Relaxed point defects in NiAsSbO4 (Pmc21)

Each is one defect in a periodic cell, named by the atoms that it adds and removes. Nearby atoms may have rearranged, and its site needn't be the most stable one. Unless it was free, the lattice is the bulk crystal's, which may come from another functional.

One interstitial O atom (As4Ni4O17Sb4), relaxed in r2SCAN+U with the lattice free:
29
Lattice="-5.8114 0 0.0001 -5.8116 -0.0046 -8.1495 -5.8114 -8.574 -0.0055" pbc="T T T"
O -11.583 -5.245 -7.503
O -14.489 -5.554 -7.021
As -8.677 -3.801 -6.855
O -12.969 -7.936 -6.673
O -10.197 -7.936 -6.673
As -5.772 -0.578 -6.7
O -10.042 -3.659 -5.668
O -7.313 -3.659 -5.668
Sb -11.583 -4.989 -5.533
Sb -14.489 -7.864 -5.303
O -8.677 -1.207 -5.109
O -5.772 -1.106 -5.055
Ni -10.121 -2.201 -4.171
Ni -7.234 -2.201 -4.171
O -11.583 -7.102 -3.725
O -5.772 -3.369 -3.381
O -8.677 -3.039 -2.926
As -8.677 -4.794 -2.757
O -7.137 -0.718 -2.56
O -4.406 -0.718 -2.561
As -11.583 -8.18 -2.512
O -10.032 -4.933 -1.542
O -7.323 -4.933 -1.542
Sb -5.772 -3.649 -1.427
Sb -2.866 -0.738 -1.19
O -8.677 -7.41 -1.071
O -11.583 -7.577 -0.936
Ni -10.112 -6.43 -0.058
Ni -7.243 -6.43 -0.058
